Relaxed structures from a DFT study of one added water molecule (whole or as two hydroxyls) in amorphous In-Ga-Zn oxide (In:Ga:Zn = 3:1:2)

They can include metastable forms and reference structures, such as a clean host or a free molecule. Learned potentials proposed many of the starting structures, and made any amorphous part.

A periodic cell (Ga12H2In36O97Zn24), relaxed in r2SCAN:
171
Lattice="13.0138 0 0 0 13.0138 0 0 0 13.0138" pbc="T T T"
O 12.147 2.89 0.021
O 2.108 0.754 0.13
O 3.243 3.179 0.245
In 8.568 4.486 0.221
In 5.319 4.296 0.344
O 10.797 0.137 0.417
O 4.523 9.648 0.49
O 7.624 12.999 0.467
O 1.889 8.142 0.602
O 4.611 12.919 0.596
In 1.303 10.048 0.967
Zn 10.732 9.308 1.123
O 7.022 3.238 1.2
In 1.066 6.406 1.327
O 9.511 10.803 1.27
Zn 12.126 11.973 1.264
Ga 9.264 12.648 1.276
O 12.381 5.155 1.393
Zn 10.772 6.235 1.5
O 7.36 8.29 1.604
O 4.608 7.114 1.683
Zn 2.823 12.929 1.694
Ga 12.311 3.328 1.802
Zn 6.165 12.787 1.854
O 9.122 5.313 2.137
O 12.39 9.996 2.077
In 2.648 3.223 2.228
In 5.402 8.986 2.17
Zn 8.162 10.035 2.297
O 2.474 11.147 2.295
O 4.635 4.081 2.416
O 2.412 5.321 2.494
O 10.381 7.863 2.489
O 6.405 10.952 2.555
O 0.728 2.657 2.657
O 10.82 2.811 2.719
O 12.612 12.838 2.909
O 9.237 0.236 3.007
Ga 4.542 5.895 3.049
O 3.04 1.26 3.082
In 8.253 7.116 3.137
O 0.383 7.085 3.217
In 6.356 3.277 3.277
O 6.181 0.985 3.376
O 6.411 5.694 3.521
In 11.053 0.994 3.719
In 12.067 8.542 3.706
Zn 1.102 1.028 3.79
In 9.693 4.151 3.864
O 4.57 9.331 4.036
O 8.149 9.223 4.097
In 2.877 10.74 4.306
Zn 12.845 11.466 4.342
O 8.036 3.025 4.39
In 1.67 5.995 4.416
O 0.729 9.703 4.516
O 3.737 6.438 4.636
In 4.436 0.905 4.684
In 8 0.854 4.667
In 6.28 10.649 4.665
O 8.857 5.95 4.775
O 11.403 4.741 5.012
O 1.556 12.298 4.98
O 5.054 2.904 5.147
O 12.666 1.442 5.162
O 11.103 11.619 5.212
O 4.525 11.887 5.208
O 1.517 4.138 5.263
O 7.963 11.747 5.315
Zn 6.973 5.62 5.388
In 9.541 10.201 5.412
O 9.889 1.484 5.567
O 10.889 8.453 5.563
Zn 3.219 3.435 5.796
In 4.523 8.029 5.799
O 2.806 1.517 5.931
O 6.545 7.43 5.9
In 12.676 3.371 5.981
In 10.352 6.263 6.141
O 1.175 7.218 6.124
Ga 1.171 9.065 6.176
O 2.935 9.64 6.251
O 6.803 0.835 6.444
Ga 1.683 0.261 6.604
O 5.84 9.803 6.57
In 11.262 0.219 6.651
O 6.675 4.597 6.977
In 6.001 2.6 7.124
Ga 7.256 8.53 7.185
Zn 9.667 2.538 7.299
O 8.623 9.88 7.33
O 9.909 4.495 7.407
In 4.31 11.005 7.399
In 7.635 12.067 7.435
O 3.774 4.148 7.492
O 8.681 7.023 7.536
O 13 9.521 7.46
O 0.122 12.723 7.455
Ga 0.478 6.416 7.593
O 11.634 2.124 7.721
O 0.156 4.574 7.714
O 11.69 6.751 7.712
O 4.415 7.226 7.727
Zn 11.294 8.662 7.754
O 9.58 12.681 7.801
Zn 5.099 5.489 7.853
O 2.948 12.562 7.88
H 9.162 7.149 8.372
O 1.441 2.13 8.46
O 8.151 2.743 8.625
In 2.072 4.206 8.646
In 8.065 4.926 8.563
O 5.922 11.739 8.616
In 0.074 11.104 8.731
H 2.48 12.163 8.716
O 5.046 1.891 8.84
In 11.269 4.944 9.012
O 1.688 6.385 8.986
O 6.942 8.588 9.029
Zn 3.297 7.633 9.112
Zn 3.114 1.537 9.213
Ga 12.757 1.994 9.233
O 3.74 9.785 9.19
O 6.085 4.962 9.593
O 10.649 8.71 9.581
Zn 9.955 12.373 9.661
In 8.73 9.397 9.755
O 1.744 11.569 9.795
Zn 5.483 0.191 9.902
O 9.451 5.648 9.897
O 11.546 11.392 10.008
In 5.607 9.665 10.144
Zn 5.092 3.337 10.196
O 12.101 3.458 10.242
O 10.099 1.163 10.275
Ga 8.472 2.002 10.287
O 3.094 3.556 10.315
O 0.593 9.177 10.329
O 8.521 11.301 10.377
Ga 2.334 9.878 10.543
O 12.144 6.253 10.56
O 12.937 0.856 10.693
O 3.609 0.551 10.836
O 7.136 0.823 10.78
Zn 0.901 7.164 10.788
O 2.814 8.028 10.927
Zn 5.856 6.179 11.017
In 10.28 7.119 11.211
In 11.93 9.902 11.324
O 5.666 11.323 11.394
O 5.652 8.038 11.54
O 8.635 8.327 11.579
In 1.423 12.672 11.56
Zn 7.468 12.113 11.707
In 11.287 1.452 11.897
Zn 2.644 4.516 11.903
O 5.383 2.566 12.018
O 8.7 2.826 11.957
In 12.257 4.718 12.049
O 4.23 5.664 12.167
O 2.649 10.856 12.156
O 1.158 5.659 12.288
Ga 3.765 1.51 12.453
O 11.418 8.415 12.591
Zn 7.115 1.816 12.726
O 10.325 5.561 12.679
O 6.956 5.689 12.664
Zn 7.273 7.711 12.742
O 0.054 11.263 12.696
Ga 4.387 11.279 12.718
In 3.835 7.71 12.763

A periodic cell (Ga12H2In36O97Zn24), relaxed in HSE06:
171
Lattice="13.0138 0 0 0 13.0138 0 0 0 13.0138" pbc="T T T"
O 12.093 2.91 0.008
O 2.129 0.719 0.091
In 8.557 4.483 0.237
O 3.254 3.141 0.254
O 10.807 0.121 0.432
In 5.312 4.265 0.36
O 4.509 9.632 0.496
O 7.631 13.003 0.471
O 1.872 8.125 0.595
O 4.62 12.893 0.582
In 1.305 10.029 0.97
Zn 10.735 9.309 1.13
O 7.01 3.236 1.215
In 1.065 6.39 1.328
O 9.523 10.812 1.321
Zn 12.12 11.942 1.284
Ga 9.266 12.648 1.281
O 12.376 5.162 1.38
Zn 10.76 6.231 1.49
O 7.346 8.282 1.631
O 4.596 7.125 1.701
Zn 2.831 12.912 1.675
Ga 12.303 3.34 1.785
Zn 6.173 12.784 1.854
O 9.115 5.318 2.142
O 12.405 9.973 2.077
In 2.645 3.221 2.221
In 5.39 8.991 2.174
Zn 8.15 10.033 2.308
O 2.463 11.132 2.294
O 4.63 4.084 2.426
O 2.397 5.304 2.485
O 10.389 7.859 2.488
O 0.727 2.638 2.594
O 6.397 10.946 2.561
O 10.831 2.841 2.733
O 12.581 12.835 2.927
O 9.246 0.269 2.999
O 3.027 1.257 3.06
Ga 4.564 5.899 3.056
In 8.269 7.128 3.147
O 0.394 7.077 3.217
In 6.351 3.28 3.282
O 6.173 0.993 3.376
O 6.412 5.684 3.537
In 11.051 1.026 3.715
In 12.075 8.523 3.706
Zn 1.08 1.032 3.771
In 9.684 4.165 3.865
O 4.575 9.341 4.036
O 8.162 9.218 4.104
In 2.881 10.741 4.304
O 8.039 3.03 4.365
In 1.687 5.997 4.407
Zn 12.829 11.465 4.359
O 0.709 9.698 4.526
In 8.009 0.867 4.647
O 3.736 6.463 4.619
In 4.413 0.91 4.652
In 6.269 10.666 4.663
O 8.861 5.964 4.774
O 11.373 4.742 5.029
O 1.557 12.289 4.955
O 12.655 1.469 5.147
O 5.041 2.887 5.151
O 1.503 4.136 5.221
O 4.524 11.904 5.181
O 11.095 11.598 5.252
O 7.954 11.755 5.289
Zn 6.983 5.646 5.405
In 9.539 10.189 5.41
O 10.893 8.443 5.545
O 9.894 1.48 5.563
Zn 3.189 3.42 5.819
In 4.525 8.037 5.798
O 2.795 1.503 5.913
O 6.537 7.445 5.921
In 12.672 3.387 5.962
In 10.34 6.272 6.149
O 1.184 7.217 6.118
Ga 1.175 9.062 6.173
O 2.936 9.644 6.237
O 6.88 0.881 6.442
Ga 1.697 0.229 6.574
In 11.254 0.224 6.646
O 5.83 9.812 6.554
O 6.676 4.591 6.986
In 6.01 2.603 7.088
Ga 7.257 8.557 7.189
Zn 9.682 2.544 7.311
O 8.614 9.902 7.306
O 9.909 4.509 7.416
In 4.336 10.997 7.415
In 7.661 12.096 7.394
O 0.128 12.723 7.413
O 3.716 4.206 7.481
O 8.675 7.041 7.538
O 0.012 9.51 7.483
Ga 0.474 6.413 7.573
O 11.639 2.111 7.723
O 0.157 4.578 7.689
O 11.692 6.754 7.704
O 4.412 7.235 7.722
Zn 11.308 8.662 7.782
O 2.943 12.517 7.847
O 9.591 12.686 7.819
Zn 5.092 5.489 7.854
H 9.136 7.139 8.384
O 1.441 2.157 8.489
In 8.066 4.912 8.571
O 5.949 11.81 8.552
O 8.19 2.756 8.658
In 2.049 4.224 8.659
In 0.097 11.128 8.695
H 2.494 12.156 8.688
O 5.043 1.942 8.8
In 11.264 4.971 9.008
O 1.66 6.388 8.984
O 6.944 8.655 9.032
Zn 3.26 7.626 9.087
Ga 12.755 2.017 9.238
O 3.75 9.788 9.194
Zn 3.109 1.595 9.255
O 6.088 4.974 9.591
O 10.625 8.73 9.59
Zn 9.984 12.374 9.676
Zn 5.506 0.239 9.836
In 8.715 9.41 9.799
O 1.741 11.556 9.794
O 9.449 5.676 9.873
O 11.6 11.399 9.989
Zn 5.1 3.347 10.193
O 12.12 3.497 10.217
In 5.562 9.574 10.198
O 10.114 1.162 10.327
Ga 8.492 2.001 10.309
O 3.096 3.578 10.308
O 0.607 9.149 10.364
Ga 2.335 9.866 10.545
O 8.643 11.278 10.507
O 12.122 6.262 10.571
O 12.961 0.877 10.702
O 3.657 0.557 10.809
O 7.146 0.817 10.765
Zn 0.898 7.156 10.801
O 2.847 8.024 10.925
Zn 5.854 6.132 11.061
In 10.265 7.123 11.213
In 11.939 9.905 11.297
O 5.688 11.248 11.395
O 5.643 7.992 11.574
O 8.599 8.279 11.569
In 1.409 12.637 11.556
Zn 7.45 12.11 11.693
In 11.328 1.405 11.922
Zn 2.644 4.492 11.928
O 5.384 2.563 12.017
O 8.656 2.853 11.96
In 12.234 4.724 12.037
O 2.662 10.846 12.143
O 4.223 5.641 12.212
O 1.143 5.635 12.288
Ga 3.781 1.481 12.44
O 11.373 8.454 12.563
Zn 7.116 1.815 12.727
O 10.304 5.56 12.673
O 6.944 5.667 12.697
O 0.066 11.247 12.705
Ga 4.398 11.256 12.705
In 3.824 7.69 12.781
Zn 7.267 7.685 12.774

A periodic cell (Ga12H2In36O97Zn24), relaxed in r2SCAN:
171
Lattice="13.0138 0 0 0 13.0138 0 0 0 13.0138" pbc="T T T"
O 2.144 0.807 0.022
O 12.223 2.786 0.047
In 8.604 4.304 0.293
O 10.826 0.105 0.436
O 3.392 3.159 0.367
In 5.357 4.209 0.419
O 1.874 8.05 0.359
O 4.59 9.655 0.549
O 4.669 12.915 0.535
O 7.617 12.943 0.465
Zn 10.723 9.206 0.935
In 1.416 9.984 0.965
O 6.979 3.049 1.247
Zn 12.138 11.865 1.247
Ga 9.277 12.588 1.229
In 1.061 6.363 1.261
O 9.619 10.757 1.311
O 12.405 5.098 1.43
Zn 10.754 6.122 1.484
Zn 2.8 13.012 1.622
O 7.405 8.286 1.7
Ga 12.363 3.265 1.824
Zn 6.168 12.725 1.844
O 4.437 7.274 1.912
O 12.435 9.921 1.974
O 9.067 5.251 2.157
In 5.528 9.052 2.232
O 2.499 11.26 2.233
In 2.725 3.279 2.327
O 10.357 7.801 2.363
Zn 8.271 10.037 2.358
O 2.354 5.312 2.529
O 4.829 4.316 2.581
H 3.115 8.124 2.624
O 6.523 10.96 2.637
O 0.802 2.614 2.658
O 10.831 2.78 2.703
O 12.639 12.819 2.859
O 9.235 0.178 2.985
O 3.206 1.309 2.982
O 2.414 8.71 3.014
H 1.571 8.149 3.138
O 0.451 7.156 3.168
In 8.366 7.184 3.212
In 6.268 2.988 3.293
Ga 4.695 6.061 3.274
O 6.165 0.835 3.439
In 11.998 8.554 3.578
In 11.069 0.935 3.669
Zn 1.162 1.079 3.866
In 9.691 4.094 3.877
O 6.353 6.551 4.03
O 4.742 9.349 4.134
O 8.229 9.244 4.172
In 2.866 10.596 4.205
O 7.997 2.991 4.334
Zn 12.844 11.5 4.306
In 1.606 5.962 4.459
In 8.045 0.801 4.64
O 0.518 9.709 4.579
In 4.346 0.781 4.705
O 8.913 5.904 4.761
O 3.66 6.438 4.766
In 6.407 10.589 4.769
O 1.618 12.211 4.889
O 11.411 4.72 5.016
O 12.585 1.438 5.13
O 4.956 2.778 5.147
O 11.087 11.693 5.176
O 1.448 4.127 5.289
O 10.868 8.338 5.325
O 4.597 11.79 5.283
In 9.663 10.171 5.471
O 8.026 11.703 5.503
O 2.508 1.544 5.598
O 9.845 1.515 5.589
Zn 7.146 5.857 5.645
Zn 3.14 3.386 5.815
In 4.439 8.078 5.834
In 12.649 3.351 6.03
In 10.421 6.319 6.097
O 1.085 7.202 6.161
Ga 1.018 9.056 6.195
O 2.849 9.594 6.198
O 6.886 0.953 6.403
Ga 1.699 0.17 6.505
O 6.099 9.398 6.545
In 11.225 0.261 6.643
O 6.583 4.579 6.955
In 5.958 2.624 7.092
O 7.956 6.867 7.193
Zn 9.621 2.642 7.261
O 9.846 4.606 7.375
O 9.197 9.513 7.421
In 4.256 11.103 7.395
O 0.111 12.765 7.363
O 3.659 4.165 7.475
Ga 7.53 8.613 7.491
In 7.659 12.373 7.504
O 12.88 9.459 7.554
O 11.604 2.173 7.706
Ga 0.376 6.504 7.693
O 4.594 7.24 7.719
O 3.018 12.726 7.682
O 0.097 4.648 7.781
O 11.574 6.863 7.785
Zn 5.022 5.421 7.899
O 9.642 12.581 7.886
Zn 11.02 8.766 8.024
O 1.413 2.16 8.505
In 8.004 5.069 8.543
O 5.943 11.837 8.467
O 8.181 2.81 8.643
In 0.207 11.175 8.621
In 2.016 4.194 8.716
O 4.983 1.89 8.759
Zn 3.236 7.699 8.944
Zn 3.045 1.192 9.012
In 11.185 4.92 9.015
O 1.701 6.471 9.014
O 3.768 9.797 8.98
Ga 12.724 1.969 9.236
O 7.125 8.873 9.274
O 6.034 4.948 9.612
Zn 10.103 12.278 9.745
Zn 5.451 0.195 9.833
O 1.755 11.481 9.848
O 9.396 5.636 9.949
O 10.653 8.678 9.936
O 11.678 11.236 9.922
Zn 5.013 3.277 10.142
O 10.127 1.122 10.24
O 11.998 3.385 10.247
Ga 8.505 1.971 10.254
In 5.399 9.352 10.283
O 3.096 3.67 10.372
In 8.768 9.39 10.384
O 12.157 6.112 10.545
O 0.82 8.925 10.472
Ga 2.426 9.879 10.533
O 7.154 0.748 10.658
O 12.909 0.792 10.662
O 3.67 0.531 10.774
O 3.426 8.261 10.844
Zn 0.864 7.039 10.872
O 8.902 11.311 10.897
Zn 5.88 6.042 11.128
In 10.36 6.99 11.303
In 12.112 9.776 11.294
O 5.674 11.169 11.328
In 1.412 12.622 11.547
O 5.883 7.88 11.728
Zn 7.389 12.081 11.676
In 11.277 1.4 11.9
O 5.412 2.539 11.965
O 8.719 2.684 11.992
Zn 2.72 4.49 12.016
In 12.276 4.578 12.036
O 8.87 8.228 12.087
O 2.708 10.837 12.179
O 1.159 5.569 12.258
O 4.265 5.666 12.339
Ga 3.816 1.485 12.397
O 11.671 8.241 12.61
Zn 7.091 1.716 12.683
O 10.353 5.366 12.697
O 0.111 11.203 12.676
Ga 4.435 11.262 12.702
O 6.996 5.522 12.77
In 3.932 7.71 12.838
Zn 7.368 7.491 12.951

A periodic cell (Ga12H2In36O97Zn24), relaxed in HSE06:
171
Lattice="13.0138 0 0 0 13.0138 0 0 0 13.0138" pbc="T T T"
O 2.161 0.782 -0.001
O 12.186 2.815 0.038
In 8.587 4.328 0.298
O 3.384 3.149 0.361
In 5.342 4.202 0.425
O 1.881 8.043 0.393
O 10.839 0.097 0.459
O 4.675 12.897 0.538
O 7.633 12.953 0.475
O 4.588 9.646 0.557
Zn 10.736 9.219 0.966
In 1.414 9.976 0.961
O 6.96 3.062 1.249
Ga 9.285 12.593 1.246
In 1.066 6.348 1.266
O 9.618 10.767 1.339
Zn 12.145 11.854 1.272
O 12.397 5.112 1.427
Zn 10.743 6.13 1.474
Zn 2.821 12.99 1.604
O 7.397 8.279 1.716
Ga 12.353 3.284 1.815
Zn 6.183 12.717 1.845
O 4.443 7.275 1.92
O 12.449 9.904 1.98
O 9.065 5.257 2.159
In 5.522 9.051 2.236
O 2.491 11.24 2.23
In 2.706 3.264 2.303
O 10.362 7.803 2.374
Zn 8.259 10.03 2.363
O 2.337 5.282 2.52
O 0.791 2.6 2.619
O 4.826 4.307 2.584
H 3.124 8.119 2.647
O 6.515 10.95 2.648
O 10.834 2.796 2.709
O 12.611 12.814 2.891
O 9.247 0.197 2.996
O 3.183 1.302 2.969
O 2.427 8.694 3.044
H 1.586 8.143 3.149
O 0.468 7.141 3.175
In 8.37 7.187 3.224
In 6.261 2.976 3.283
Ga 4.728 6.058 3.27
O 6.162 0.835 3.443
In 12.019 8.533 3.577
In 11.069 0.967 3.675
Zn 1.142 1.075 3.855
In 9.677 4.1 3.866
O 6.386 6.511 4.016
O 4.747 9.353 4.135
O 8.23 9.241 4.178
In 2.863 10.59 4.202
O 7.996 2.988 4.298
Zn 12.824 11.496 4.339
In 1.639 5.957 4.452
In 8.054 0.813 4.638
O 0.503 9.701 4.586
In 4.32 0.77 4.67
O 3.68 6.45 4.747
O 8.937 5.917 4.773
In 6.399 10.592 4.774
O 1.621 12.192 4.877
O 11.408 4.683 5.003
O 12.583 1.443 5.129
O 4.941 2.744 5.135
O 11.073 11.659 5.221
O 1.441 4.124 5.266
O 10.88 8.313 5.306
O 4.593 11.799 5.282
In 9.656 10.146 5.47
O 8.011 11.702 5.501
O 2.502 1.52 5.591
O 9.857 1.51 5.586
Zn 7.164 5.846 5.656
Zn 3.118 3.362 5.822
In 4.414 8.093 5.835
In 12.657 3.344 6.025
In 10.489 6.292 6.059
O 1.099 7.197 6.151
Ga 1.017 9.05 6.193
O 2.843 9.598 6.19
O 6.97 1.007 6.424
Ga 1.701 0.139 6.489
O 6.074 9.409 6.544
In 11.217 0.254 6.645
O 6.59 4.542 6.954
In 5.926 2.616 7.055
O 7.833 6.856 7.239
Zn 9.641 2.654 7.274
O 0.108 12.735 7.33
O 9.86 4.631 7.365
O 9.188 9.466 7.391
In 4.273 11.11 7.405
O 3.645 4.18 7.457
Ga 7.498 8.615 7.498
In 7.676 12.392 7.485
O 12.896 9.458 7.563
O 11.617 2.156 7.705
Ga 0.398 6.488 7.676
O 4.553 7.229 7.693
O 3.005 12.702 7.677
O 0.113 4.64 7.763
O 11.6 6.853 7.759
Zn 5.037 5.42 7.881
O 9.645 12.584 7.902
Zn 11.022 8.745 8.018
O 5.953 11.89 8.432
O 1.416 2.166 8.523
In 8.004 5.064 8.543
In 0.203 11.179 8.615
O 4.978 1.913 8.733
O 8.251 2.844 8.691
In 2.023 4.19 8.708
Zn 3.042 1.174 9.001
In 11.182 4.948 9.006
O 1.696 6.465 9.012
Zn 3.237 7.696 8.953
O 3.785 9.81 8.992
Ga 12.727 1.995 9.246
O 7.115 8.949 9.271
O 6.033 4.96 9.607
Zn 5.483 0.243 9.811
Zn 10.108 12.285 9.763
O 9.402 5.664 9.921
O 10.642 8.697 9.925
O 11.704 11.257 9.939
O 1.735 11.473 9.855
Zn 5.003 3.29 10.132
O 12.011 3.425 10.222
O 10.143 1.12 10.306
Ga 8.537 1.992 10.288
In 5.396 9.35 10.304
O 3.094 3.708 10.364
In 8.764 9.4 10.378
O 12.135 6.129 10.548
O 0.826 8.924 10.494
Ga 2.428 9.88 10.533
O 7.174 0.769 10.67
O 12.934 0.821 10.678
O 3.7 0.541 10.755
O 3.427 8.266 10.848
Zn 0.852 7.029 10.857
O 8.908 11.306 10.906
Zn 5.869 6.027 11.146
In 10.343 7.005 11.292
In 12.117 9.78 11.281
O 5.695 11.143 11.35
In 1.402 12.602 11.551
O 5.863 7.873 11.727
Zn 7.398 12.093 11.674
In 11.322 1.365 11.931
O 5.4 2.547 11.965
O 8.693 2.723 12.01
Zn 2.711 4.496 12.02
In 12.248 4.593 12.023
O 8.828 8.206 12.04
O 2.719 10.833 12.172
O 1.135 5.563 12.264
Ga 3.819 1.48 12.379
O 4.254 5.667 12.366
O 11.625 8.281 12.588
Zn 7.091 1.731 12.685
O 10.335 5.385 12.689
O 0.121 11.197 12.69
Ga 4.443 11.249 12.7
O 6.976 5.522 12.787
In 3.927 7.71 12.845
Zn 7.347 7.5 12.956
